Relaxed point defects in MoW6Si14N28 (R3)

Each is one defect in a periodic cell, named by the atoms that it adds and removes. Nearby atoms may have rearranged, and its site needn't be the most stable one. Unless it was free, the lattice is the bulk crystal's, which may come from another functional.

Mo in place of one N atom (Mo4N83Si42W18, charge +3), loosely relaxed in r2SCAN+rVV10:
147
Lattice="0 -4.4196 9.9396 -11.4823 -6.6293 0 0 -13.2587 0" pbc="T T T"
Mo -3.826 -15.465 0.007
W -9.301 -13.588 0.011
W -1.599 -13.57 0.03
W -4.376 -12.629 0.004
W -9.844 -10.762 0.013
W -2.214 -10.729 0.024
W -4.937 -9.779 0.002
Mo -0.019 -8.825 0.017
W -2.75 -7.885 0.014
W -0.567 -6.006 0.015
W -3.3 -5.052 0.019
W -1.113 -3.167 0.026
W -10.994 -18.239 0.142
W -10.412 -7.975 0.141
N -7.129 -16.104 1.243
N -5.481 -11.361 1.25
N -6.04 -8.524 1.246
N -6.592 -5.688 1.238
N -9.284 -18.003 1.272
N -9.836 -15.163 1.262
N -4.933 -14.196 1.252
N -7.659 -13.262 1.252
N -0.002 -13.263 1.345
N -10.421 -12.308 1.284
N -2.737 -12.312 1.269
N -8.211 -10.425 1.251
N -0.625 -10.381 1.316
N -10.985 -9.577 1.337
N -3.305 -9.462 1.265
N -8.749 -7.552 1.271
N -1.118 -7.563 1.271
N -3.852 -6.631 1.263
N -1.63 -4.737 1.291
N -4.394 -3.793 1.258
N -2.175 -1.894 1.273
Si -9.301 -17.995 3.024
Si -4.408 -17.042 2.993
Si -7.12 -16.099 2.987
Si -9.847 -15.171 3.001
Si -2.209 -15.144 3.001
Si -4.931 -14.202 2.989
Si -7.648 -13.27 2.987
Si -10.356 -12.376 2.986
Si -2.751 -12.308 3.007
Si -5.477 -11.364 2.988
Si -8.199 -10.418 2.983
Si -3.303 -9.471 3.004
Si -10.932 -9.417 3.028
Si -6.03 -8.525 2.988
Si -8.747 -7.557 3.017
Si -1.12 -7.588 3
Si -3.863 -6.638 2.999
Si -6.577 -5.68 2.988
Si -1.735 -4.752 2.991
Si -0.015 -13.244 3.077
Si -0.577 -10.409 3.052
N -9.844 -19.57 3.529
N -7.661 -17.675 3.487
N -10.403 -16.737 3.5
N -5.486 -15.777 3.48
N -8.212 -14.837 3.485
N -0.565 -14.846 3.548
N -10.952 -13.902 3.504
N -3.294 -13.89 3.493
N -6.023 -12.941 3.484
N -8.754 -11.999 3.492
N -1.118 -11.989 3.537
N -3.845 -11.048 3.49
N -6.575 -10.102 3.482
N -9.297 -9.152 3.503
N -1.67 -9.143 3.524
N -4.399 -8.21 3.489
N -7.113 -7.257 3.491
N -2.211 -6.319 3.511
N -4.941 -5.364 3.481
N -2.756 -3.469 3.506
N -0.024 -4.435 3.749
Si -11.479 -11.054 5.604
N -9.815 -10.726 6.185
N -10.386 -21.126 6.431
N -9.28 -13.596 6.429
N -7.08 -11.681 6.442
N -7.629 -8.831 6.44
N -8.192 -19.254 6.461
N -10.935 -18.3 6.472
N -6 -17.364 6.464
N -0.984 -16.485 6.465
N -8.744 -16.423 6.466
N -11.474 -15.45 6.489
N -3.786 -15.484 6.479
N -6.542 -14.529 6.461
N -1.623 -13.585 6.483
N -4.355 -12.631 6.473
N -2.178 -10.725 6.479
N -4.904 -9.78 6.469
N -2.704 -7.865 6.485
N -5.449 -6.94 6.467
N -0.467 -5.899 6.471
N -3.25 -5.048 6.466
Si -8.712 -12.022 6.812
Si -9.272 -9.115 6.814
Si -9.831 -19.547 6.949
Si -7.641 -17.679 6.949
Si -8.177 -14.859 6.943
Si -5.991 -12.956 6.947
Si -6.538 -10.097 6.942
Si -7.088 -7.245 6.946
Si -4.907 -18.622 6.952
Si -2.702 -16.752 6.984
Si -10.383 -16.728 6.963
Si -5.443 -15.793 6.951
Si -0.52 -14.824 6.975
Si -10.901 -13.894 6.977
Si -3.267 -13.896 6.966
Si -1.09 -11.99 6.963
Si -3.817 -11.047 6.959
Si -1.635 -9.147 6.972
Si -4.354 -8.198 6.958
Si -2.165 -6.287 6.987
Mo -10.87 -10.929 8.168
N -8.908 -11.912 8.584
N -9.4 -9.267 8.591
N -7.12 -20.527 8.684
N -9.847 -19.574 8.69
N -4.919 -18.617 8.69
N -7.663 -17.684 8.692
N -10.401 -16.744 8.705
N -2.695 -16.738 8.704
N -5.469 -15.782 8.69
N -8.22 -14.851 8.684
N -0.578 -14.847 8.714
N -10.952 -13.904 8.72
N -3.288 -13.887 8.704
N -6.028 -12.94 8.684
N -1.114 -11.986 8.702
N -3.839 -11.045 8.701
N -6.582 -10.107 8.682
N -1.654 -9.154 8.713
N -4.377 -8.218 8.698
N -2.135 -6.296 8.705
W -8.771 -20.84 9.93
W -6.562 -18.942 9.936
W -7.116 -16.103 9.937
Mo -7.685 -13.259 9.924
W -5.488 -11.372 9.937
W -8.225 -10.419 9.925
W -6.026 -8.527 9.935

Mo in place of one N atom (Mo4N83Si42W18, charge -1, atomic moments summing to 1.7 μB), loosely relaxed in r2SCAN+rVV10:
147
Lattice="0 -4.4196 9.9396 -11.4823 -6.6293 0 0 -13.2587 0" pbc="T T T"
W -9.301 -13.583 0.02
W -1.641 -13.574 0.002
W -9.837 -10.742 0.035
Mo 0.001 -8.837 0.008
W -10.38 -7.87 0.013
W -2.726 -7.888 0.002
W -0.551 -5.997 0.026
W -1.1 -3.148 0.029
N -9.281 -18.01 1.22
N -7.092 -16.116 1.232
N -4.932 -14.2 1.248
N -7.655 -13.263 1.247
N -2.743 -12.313 1.249
N -5.478 -11.361 1.243
N -8.192 -10.412 1.248
N -0.558 -10.43 1.242
N -3.291 -9.474 1.237
N -6.003 -8.52 1.233
N -8.74 -7.56 1.24
N -3.841 -6.632 1.235
N -6.559 -5.693 1.227
N -4.381 -3.803 1.242
N -11.48 -19.868 1.252
N -9.828 -15.171 1.263
N -10.394 -12.308 1.286
N -10.925 -9.436 1.261
N -1.099 -7.569 1.277
N -1.656 -4.728 1.26
N -2.184 -1.884 1.264
Si -9.283 -18.048 2.951
Si -4.368 -17.051 2.978
Si -7.086 -16.118 2.967
Si -9.864 -15.213 3.039
Si -2.192 -15.143 2.999
Si -4.932 -14.208 2.985
Si -7.68 -13.269 2.986
Si -0.005 -13.231 2.99
Si -2.746 -12.31 2.986
Si -5.483 -11.373 2.98
Si -8.179 -10.401 2.98
Si -0.552 -10.419 2.984
Si -3.292 -9.484 2.972
Si -10.945 -9.41 2.988
Si -6.001 -8.518 2.967
Si -8.736 -7.588 2.973
Si -3.833 -6.621 2.971
Si -6.558 -5.688 2.962
Si -1.641 -4.724 3.001
Si -10.42 -12.267 3.077
Si -1.041 -7.568 3.05
N -7.648 -17.699 3.449
N -10.383 -16.874 3.431
N -9.83 -19.61 3.466
N -5.451 -15.797 3.468
N -8.133 -14.875 3.453
N -0.558 -14.787 3.486
N -3.295 -13.886 3.478
N -6.024 -12.948 3.469
N -1.115 -11.996 3.477
N -8.684 -11.943 3.462
N -3.852 -11.058 3.466
N -6.542 -10.08 3.469
N -1.688 -9.199 3.455
N -9.286 -9.146 3.471
N -4.373 -8.204 3.461
N -7.098 -7.263 3.46
N -2.242 -6.283 3.464
N -4.935 -5.366 3.462
N -0.043 -4.285 3.456
N -2.746 -3.458 3.481
Mo -10.787 -13.878 4.624
N -7.115 -11.684 6.446
N -4.919 -9.789 6.447
N -7.655 -8.839 6.447
N -10.393 -21.145 6.459
N -8.204 -19.26 6.459
N -10.936 -18.309 6.476
N -6.019 -17.366 6.458
N -8.753 -16.423 6.473
N -1.097 -16.412 6.46
N -11.477 -15.459 6.511
N -3.83 -15.469 6.46
N -6.572 -14.527 6.457
N -9.32 -13.582 6.503
N -1.641 -13.567 6.464
N -4.377 -12.629 6.45
N -9.845 -10.727 6.455
N -2.185 -10.73 6.468
N -2.732 -7.893 6.467
N -5.467 -6.946 6.453
N -0.538 -6.009 6.496
N -3.28 -5.054 6.464
Si -4.924 -18.627 6.948
Si -5.471 -15.787 6.945
Si -3.282 -13.889 6.947
Si -6.019 -12.946 6.937
Si -8.75 -11.983 6.949
Si -3.828 -11.051 6.942
Si -6.562 -10.103 6.929
Si -9.296 -9.147 6.94
Si -4.377 -8.21 6.944
Si -7.108 -7.262 6.942
Si -9.843 -19.573 6.961
Si -7.657 -17.686 6.956
Si -10.385 -16.744 6.981
Si -2.736 -16.731 6.95
Si -8.2 -14.852 6.966
Si -0.55 -14.831 6.951
Si -1.093 -11.993 6.967
Si -1.651 -9.157 6.973
Si -2.198 -6.316 6.966
Si 0.001 -4.406 6.952
Si -10.955 -13.895 7.109
N -9.297 -22.407 8.67
N -7.103 -20.519 8.674
N -9.835 -19.568 8.692
N -4.929 -18.619 8.68
N -7.665 -17.682 8.689
N -10.394 -16.731 8.712
N -2.739 -16.738 8.683
N -5.477 -15.785 8.677
N -8.219 -14.85 8.69
N -0.554 -14.84 8.681
N -3.276 -13.887 8.678
N -6.008 -12.947 8.666
N -8.761 -11.99 8.674
N -1.094 -11.981 8.698
N -3.821 -11.051 8.675
N -6.558 -10.109 8.66
N -1.636 -9.146 8.701
N -4.373 -8.217 8.675
N -2.174 -6.313 8.694
N -0.002 -4.417 8.684
N -10.932 -13.887 8.77
W -10.94 -22.721 9.927
W -8.744 -20.834 9.931
W -6.56 -18.941 9.933
W -4.385 -17.047 9.934
W -7.117 -16.101 9.935
W -2.189 -15.156 9.932
W -4.921 -14.203 9.923
Mo -7.654 -13.257 9.925
W -5.465 -11.374 9.915
W -8.198 -10.418 9.912
W -3.285 -9.471 9.934
W -6.009 -8.533 9.919
Mo -3.829 -6.629 9.937

Mo in place of one N atom (Mo4N83Si42W18, charge -3), loosely relaxed in r2SCAN+rVV10:
147
Lattice="0 -4.4196 9.9396 -11.4823 -6.6293 0 0 -13.2587 0" pbc="T T T"
W -8.742 -16.41 0.012
Mo -11.481 -15.458 0.035
W -9.303 -13.582 0.044
W -9.839 -10.746 0.033
W -2.728 -7.89 0.008
W -0.545 -6.003 0.045
W -1.092 -3.155 0.02
N -11.478 -19.869 1.246
N -9.28 -18.01 1.225
N -7.076 -16.123 1.23
N -4.927 -14.2 1.247
N -2.741 -12.313 1.247
N -5.483 -11.361 1.235
N -8.188 -10.399 1.23
N -0.558 -10.429 1.249
N -3.312 -9.479 1.226
N -6.013 -8.519 1.214
N -8.742 -7.557 1.223
N -3.858 -6.635 1.222
N -6.561 -5.698 1.215
N -4.375 -3.81 1.238
N -9.82 -15.166 1.301
N -7.647 -13.261 1.253
N -10.386 -12.307 1.31
N -10.922 -9.434 1.251
N -1.118 -7.569 1.301
N -1.651 -4.728 1.259
N -2.178 -1.886 1.256
Si -6.012 -8.516 2.947
Si -6.57 -5.686 2.95
Si -9.287 -18.028 2.96
Si -4.345 -17.062 2.976
Si -7.06 -16.123 2.965
Si -2.18 -15.15 2.995
Si -4.924 -14.211 2.986
Si -7.688 -13.274 3.007
Si -0.002 -13.222 2.986
Si -2.739 -12.304 2.987
Si -5.496 -11.381 2.974
Si -8.174 -10.39 2.964
Si -0.547 -10.38 3.004
Si -3.324 -9.498 2.962
Si -10.939 -9.418 2.983
Si -8.743 -7.58 2.956
Si -3.864 -6.619 2.957
Si -1.614 -4.754 3.014
Si -9.851 -15.145 3.145
Si -1.082 -7.572 3.146
Si -10.392 -12.329 3.155
N -7.644 -17.7 3.443
N -4.398 -8.206 3.443
N -7.106 -7.261 3.444
N -9.828 -19.604 3.459
N -10.379 -16.87 3.459
N -5.421 -15.806 3.466
N -8.064 -14.885 3.461
N -0.55 -14.783 3.478
N -3.283 -13.888 3.475
N -6.01 -12.952 3.474
N -1.11 -11.992 3.477
N -8.635 -11.915 3.461
N -3.872 -11.075 3.464
N -6.537 -10.071 3.457
N -1.752 -9.248 3.458
N -9.279 -9.133 3.455
N -2.318 -6.253 3.462
N -4.959 -5.362 3.455
N -0.03 -4.28 3.473
N -2.73 -3.46 3.478
Mo -10.935 -13.897 4.599
N -6.564 -14.531 6.448
N -4.373 -12.63 6.444
N -7.108 -11.679 6.434
N -4.918 -9.789 6.444
N -7.655 -8.834 6.446
N -10.392 -21.14 6.468
N -8.204 -19.262 6.469
N -10.934 -18.314 6.489
N -6.018 -17.371 6.46
N -8.747 -16.434 6.477
N -1.096 -16.404 6.463
N -11.475 -15.469 6.509
N -3.828 -15.47 6.459
N -9.301 -13.578 6.485
N -1.639 -13.565 6.47
N -9.842 -10.714 6.453
N -2.184 -10.734 6.469
N -2.738 -7.896 6.472
N -5.468 -6.948 6.457
N -0.54 -5.999 6.494
N -3.283 -5.053 6.463
Si -2.733 -16.733 6.95
Si -5.471 -15.79 6.941
Si -8.205 -14.85 6.944
Si -3.28 -13.889 6.947
Si -6.02 -12.948 6.922
Si -8.752 -11.987 6.923
Si -3.825 -11.052 6.939
Si -11.478 -11.037 6.942
Si -6.562 -10.103 6.921
Si -9.296 -9.143 6.945
Si -4.374 -8.212 6.946
Si -9.842 -19.57 6.982
Si -4.921 -18.629 6.951
Si -7.656 -17.687 6.966
Si -10.383 -16.739 6.984
Si -0.548 -14.828 6.963
Si -1.091 -11.99 6.981
Si -1.642 -9.156 6.965
Si -7.108 -7.262 6.95
Si -2.189 -6.318 6.952
Si -10.932 -13.891 7.062
N -6.008 -12.948 8.649
N -6.56 -10.105 8.649
N -9.298 -22.394 8.673
N -7.103 -20.518 8.677
N -9.833 -19.566 8.711
N -4.927 -18.62 8.68
N -7.665 -17.689 8.695
N -10.392 -16.739 8.719
N -2.737 -16.737 8.68
N -5.478 -15.791 8.67
N -8.22 -14.854 8.677
N -0.552 -14.832 8.69
N -10.929 -13.891 8.742
N -3.275 -13.888 8.675
N -8.762 -11.981 8.656
N -1.093 -11.983 8.71
N -3.819 -11.054 8.668
N -1.631 -9.154 8.699
N -4.372 -8.219 8.674
N -2.172 -6.314 8.687
N -0.002 -4.41 8.678
W -10.938 -22.716 9.932
W -6.559 -18.942 9.938
W -1.638 -17.993 9.937
W -4.381 -17.046 9.932
W -7.121 -16.103 9.931
W -2.191 -15.153 9.934
W -4.926 -14.207 9.911
Mo -7.659 -13.253 9.903
W -10.381 -12.29 9.936
W -5.47 -11.374 9.9
W -8.2 -10.41 9.904
W -3.281 -9.476 9.931
W -6.009 -8.536 9.915
Mo -3.826 -6.632 9.936

Mo in place of one N atom (Mo4N83Si42W18, charge +2, atomic moments summing to 0.9 μB), loosely relaxed in r2SCAN+rVV10:
147
Lattice="0 -4.4196 9.9396 -11.4823 -6.6293 0 0 -13.2587 0" pbc="T T T"
Mo -3.825 -15.467 0.006
W -6.561 -14.523 -0.001
W -9.302 -13.586 0.013
W -1.599 -13.571 0.017
W -4.377 -12.628 0.003
W -9.843 -10.749 0.012
W -2.201 -10.734 0.021
W -4.933 -9.777 0.004
Mo -0.014 -8.836 0.016
W -2.746 -7.887 0.014
W -5.485 -6.951 0.004
W -8.235 -6.002 0.008
W -0.565 -6.006 0.014
W -3.296 -5.05 0.02
W -6.024 -4.11 0.002
W -1.106 -3.158 0.022
W -10.969 -18.279 0.137
W -10.401 -7.93 0.141
N -7.126 -16.104 1.247
N -9.279 -17.993 1.292
N -9.836 -15.163 1.262
N -4.93 -14.197 1.252
N -7.659 -13.262 1.253
N -0.008 -13.262 1.347
N -10.42 -12.302 1.282
N -2.736 -12.311 1.265
N -5.479 -11.36 1.251
N -8.21 -10.424 1.253
N -0.607 -10.39 1.309
N -10.976 -9.563 1.328
N -3.297 -9.465 1.264
N -6.035 -8.523 1.251
N -8.738 -7.557 1.293
N -1.114 -7.567 1.269
N -3.846 -6.63 1.265
N -6.583 -5.687 1.253
N -1.624 -4.733 1.287
N -4.39 -3.793 1.26
N -2.173 -1.894 1.269
Si -9.298 -17.992 3.03
Si -4.402 -17.042 2.993
Si -7.117 -16.101 2.989
Si -9.845 -15.171 2.999
Si -2.203 -15.143 2.994
Si -4.927 -14.202 2.987
Si -7.647 -13.269 2.986
Si -10.355 -12.372 2.982
Si -2.745 -12.307 3
Si -5.475 -11.363 2.988
Si -8.199 -10.416 2.983
Si -0.57 -10.411 3.039
Si -3.297 -9.471 3.001
Si -10.927 -9.412 3.016
Si -6.028 -8.523 2.991
Si -8.742 -7.558 3.025
Si -1.115 -7.588 2.997
Si -3.857 -6.637 3
Si -6.572 -5.679 2.996
Si -1.728 -4.75 2.986
Si -0.011 -13.242 3.071
N -9.842 -19.569 3.535
N -7.655 -17.674 3.502
N -10.401 -16.733 3.508
N -5.481 -15.777 3.481
N -8.209 -14.837 3.485
N -0.562 -14.845 3.545
N -10.949 -13.9 3.501
N -3.29 -13.889 3.49
N -6.02 -12.941 3.484
N -8.751 -11.999 3.488
N -1.115 -11.988 3.537
N -3.842 -11.048 3.488
N -6.572 -10.102 3.483
N -9.295 -9.154 3.507
N -1.664 -9.144 3.519
N -4.393 -8.21 3.49
N -7.106 -7.257 3.505
N -2.206 -6.318 3.507
N -4.933 -5.363 3.489
N -2.751 -3.468 3.504
N -0.025 -4.435 3.737
Si -0.001 -4.425 5.598
N -9.805 -10.725 6.135
N -10.388 -21.125 6.43
N -1.008 -16.473 6.432
N -9.283 -13.597 6.428
N -0.486 -5.92 6.435
N -8.195 -19.255 6.466
N -10.937 -18.3 6.475
N -6.004 -17.363 6.467
N -8.746 -16.422 6.469
N -3.795 -15.482 6.477
N -11.476 -15.449 6.492
N -6.546 -14.527 6.464
N -1.625 -13.587 6.486
N -4.36 -12.631 6.475
N -7.092 -11.682 6.455
N -2.182 -10.726 6.48
N -4.913 -9.783 6.474
N -7.641 -8.835 6.455
N -2.713 -7.872 6.481
N -5.456 -6.943 6.471
N -3.259 -5.049 6.463
Si -8.733 -12.017 6.834
Si -9.289 -9.128 6.836
Si -8.183 -14.854 6.947
Si -9.835 -19.552 6.953
Si -4.912 -18.624 6.955
Si -7.646 -17.679 6.952
Si -2.707 -16.751 6.977
Si -10.386 -16.726 6.965
Si -5.448 -15.79 6.954
Si -0.519 -14.834 6.976
Si -10.906 -13.884 6.979
Si -3.269 -13.896 6.967
Si -5.999 -12.952 6.954
Si -1.092 -11.993 6.965
Si -3.821 -11.048 6.962
Si -6.55 -10.1 6.957
Si -1.637 -9.147 6.972
Si -4.361 -8.202 6.961
Si -7.096 -7.251 6.953
Si -2.17 -6.291 6.977
Mo -10.928 -10.941 8.052
N -8.928 -11.908 8.602
N -9.416 -9.276 8.61
N -7.118 -20.529 8.69
N -9.845 -19.576 8.692
N -4.92 -18.618 8.691
N -7.664 -17.684 8.694
N -10.4 -16.74 8.706
N -2.7 -16.735 8.698
N -5.47 -15.779 8.692
N -0.562 -14.868 8.713
N -8.219 -14.847 8.686
N -10.947 -13.878 8.719
N -3.284 -13.888 8.704
N -6.024 -12.938 8.689
N -1.11 -11.989 8.702
N -3.838 -11.044 8.703
N -6.586 -10.109 8.693
N -1.65 -9.152 8.711
N -4.378 -8.22 8.699
N -2.139 -6.3 8.697
W -8.772 -20.847 9.933
W -7.117 -16.101 9.938
Mo -7.686 -13.253 9.928

Mo in place of one N atom (Mo4N83Si42W18, charge -2, atomic moments summing to 0.8 μB), loosely relaxed in r2SCAN+rVV10:
147
Lattice="0 -4.4196 9.9396 -11.4823 -6.6293 0 0 -13.2587 0" pbc="T T T"
W -8.744 -16.41 0.004
Mo -11.481 -15.46 0.025
W -9.302 -13.581 0.031
W -1.638 -13.574 -0.001
W -9.841 -10.746 0.036
W -10.381 -7.873 0.004
W -2.727 -7.888 0.007
W -0.548 -5.999 0.038
W -1.093 -3.152 0.021
N -11.478 -19.871 1.249
N -9.28 -18.009 1.223
N -7.081 -16.121 1.229
N -4.928 -14.199 1.247
N -2.74 -12.314 1.248
N -5.479 -11.361 1.239
N -8.191 -10.406 1.241
N -0.557 -10.43 1.246
N -3.302 -9.477 1.232
N -6.008 -8.52 1.223
N -8.742 -7.559 1.232
N -3.854 -6.633 1.224
N -6.561 -5.696 1.22
N -4.378 -3.807 1.237
N -9.824 -15.16 1.281
N -7.649 -13.261 1.253
N -10.388 -12.314 1.302
N -10.924 -9.437 1.256
N -1.112 -7.567 1.295
N -1.657 -4.723 1.254
N -2.18 -1.886 1.257
Si -9.283 -18.03 2.957
Si -4.358 -17.056 2.974
Si -7.068 -16.126 2.963
Si -2.186 -15.143 2.994
Si -4.925 -14.209 2.984
Si -7.678 -13.276 3.004
Si -0.001 -13.233 2.988
Si -2.739 -12.306 2.987
Si -5.488 -11.377 2.977
Si -8.179 -10.395 2.974
Si -0.543 -10.401 2.995
Si -3.311 -9.492 2.967
Si -10.941 -9.427 2.985
Si -6.008 -8.518 2.956
Si -8.741 -7.583 2.965
Si -3.855 -6.618 2.958
Si -6.565 -5.689 2.954
Si -1.637 -4.728 2.999
Si -9.847 -15.15 3.081
Si -10.387 -12.316 3.116
Si -1.097 -7.575 3.116
N -7.642 -17.702 3.446
N -10.374 -16.854 3.444
N -9.829 -19.602 3.463
N -5.433 -15.801 3.467
N -8.087 -14.886 3.455
N -0.553 -14.794 3.482
N -3.286 -13.885 3.478
N -6.011 -12.95 3.475
N -1.106 -11.998 3.477
N -8.655 -11.931 3.472
N -3.86 -11.068 3.468
N -6.54 -10.078 3.463
N -1.723 -9.236 3.462
N -9.284 -9.139 3.464
N -4.387 -8.204 3.451
N -7.103 -7.264 3.451
N -2.292 -6.251 3.451
N -4.949 -5.363 3.457
N -0.037 -4.304 3.458
N -2.741 -3.453 3.479
Mo -10.925 -13.901 4.617
N -4.374 -12.631 6.448
N -7.108 -11.68 6.439
N -4.918 -9.788 6.445
N -7.655 -8.835 6.446
N -10.392 -21.142 6.464
N -8.204 -19.259 6.465
N -10.936 -18.311 6.483
N -6.018 -17.368 6.459
N -8.751 -16.426 6.476
N -1.095 -16.407 6.463
N -11.476 -15.464 6.507
N -3.828 -15.47 6.46
N -6.564 -14.529 6.453
N -9.304 -13.578 6.488
N -1.639 -13.566 6.469
N -9.841 -10.72 6.455
N -2.185 -10.733 6.467
N -2.737 -7.895 6.469
N -5.468 -6.946 6.455
N -0.539 -6.002 6.497
N -3.282 -5.053 6.462
Si -4.922 -18.628 6.949
Si -5.47 -15.789 6.943
Si -3.28 -13.889 6.949
Si -6.018 -12.947 6.93
Si -8.748 -11.986 6.936
Si -3.827 -11.052 6.94
Si -11.478 -11.035 6.948
Si -6.561 -10.102 6.924
Si -9.295 -9.145 6.943
Si -4.376 -8.211 6.944
Si -7.108 -7.261 6.946
Si -9.842 -19.571 6.972
Si -7.656 -17.685 6.961
Si -10.385 -16.741 6.984
Si -2.733 -16.732 6.95
Si -8.2 -14.848 6.956
Si -0.548 -14.829 6.959
Si -1.092 -11.991 6.976
Si -1.647 -9.157 6.966
Si -2.193 -6.318 6.956
Si -10.936 -13.888 7.079
N -9.298 -22.399 8.672
N -7.104 -20.518 8.675
N -9.834 -19.566 8.702
N -4.928 -18.618 8.68
N -7.663 -17.685 8.692
N -10.394 -16.735 8.716
N -2.736 -16.738 8.682
N -5.477 -15.789 8.674
N -8.22 -14.852 8.685
N -0.552 -14.835 8.688
N -3.275 -13.887 8.678
N -6.008 -12.948 8.658
N -8.761 -11.986 8.665
N -1.094 -11.982 8.707
N -3.821 -11.054 8.67
N -6.56 -10.107 8.653
N -1.633 -9.151 8.698
N -4.374 -8.218 8.673
N -2.172 -6.313 8.689
N -0.001 -4.414 8.682
N -10.929 -13.89 8.753
W -10.939 -22.718 9.932
W -6.56 -18.942 9.936
W -4.381 -17.045 9.933
W -7.119 -16.102 9.935
W -2.19 -15.155 9.935
W -4.923 -14.207 9.918
Mo -7.657 -13.255 9.915
W -5.47 -11.373 9.906
W -8.199 -10.414 9.909
W -3.284 -9.474 9.93
W -6.01 -8.535 9.916
Mo -3.827 -6.63 9.935
